Relaxed point defects in Hf3C2O (C2/m)

Each is one defect in a periodic cell, named by the atoms that it adds and removes. Nearby atoms may have rearranged, and its site needn't be the most stable one. Unless it was free, the lattice is the bulk crystal's, which may come from another functional.

One interstitial Si atom (C24Hf36O12Si), relaxed in r2SCAN with the lattice free:
73
Lattice="0.021 9.8214 -0.0225 -1.5038 -4.8946 -8.3902 -10.989 -0.0234 -0.0374" pbc="T T T"
C -1.737 -1.67 -8.387
Hf -11.132 -0.126 -7.83
Hf -11.126 3.232 -7.766
Hf -11.258 -3.348 -7.685
Hf -5.573 -1.655 -7.668
Hf -5.581 1.619 -7.69
Hf -5.594 4.896 -7.701
O -4.03 -3.329 -7.11
O -3.991 -0.002 -7.121
O -9.487 1.593 -7.148
O -3.979 3.256 -7.143
O -9.446 4.756 -7.049
O -9.312 -1.621 -6.849
Hf -7.929 -3.269 -6.266
Hf -2.447 -1.664 -6.257
Hf -7.914 -0.039 -6.262
Hf -2.425 1.595 -6.289
Hf -7.912 3.258 -6.283
Hf -2.456 4.871 -6.279
C -11.984 -0.051 -5.744
C -6.452 1.62 -5.702
C -1.008 3.234 -5.692
C -6.485 4.892 -5.672
C -6.485 -1.665 -5.647
C -1.025 6.508 -5.643
Hf -10.489 4.864 -4.95
Hf -10.485 -1.682 -4.921
Hf -4.994 -0.032 -4.868
Hf -10.498 1.579 -4.949
Hf -4.989 3.254 -4.875
Hf -4.986 6.521 -4.887
C -8.996 -0.047 -4.286
C -3.486 1.605 -4.266
C -9 3.257 -4.3
C -3.49 4.883 -4.261
C -8.961 6.518 -4.276
C -3.504 -1.666 -4.239
Hf -7.435 1.614 -3.669
Hf -7.475 -1.656 -3.582
Hf -1.991 -0.035 -3.619
Hf -2.009 3.242 -3.633
Hf -7.473 4.907 -3.596
Hf -1.993 6.519 -3.613
C -0.559 1.601 -2.87
C -0.519 4.895 -2.857
C -5.93 -0.038 -2.818
C -5.913 3.267 -2.83
C -5.96 6.532 -2.836
C -0.506 8.138 -2.846
Hf -10.12 -0.08 -2.26
Hf -10.173 3.223 -2.312
Hf -10.04 6.492 -2.261
Hf -4.519 1.597 -2.222
Hf -4.514 4.907 -2.235
Hf -4.515 8.155 -2.226
O -8.414 5.261 -1.5
O -2.999 -0.032 -1.363
Si -8.464 1.564 -1.426
O -3.004 3.237 -1.373
O -2.976 6.512 -1.36
O -8.445 8.054 -1.381
Hf -1.399 1.578 -0.789
Hf -6.707 3.275 -0.772
Hf -1.376 4.884 -0.802
Hf -6.806 6.528 -0.795
Hf -1.35 8.134 -0.802
Hf -6.781 -0.076 -0.741
O -8.828 3.085 -0.601
C -10.976 6.465 -0.089
C -5.395 1.61 -0.031
C -5.407 4.888 -0.044
C -5.408 8.129 -0.039
C -0.063 9.756 -0.037
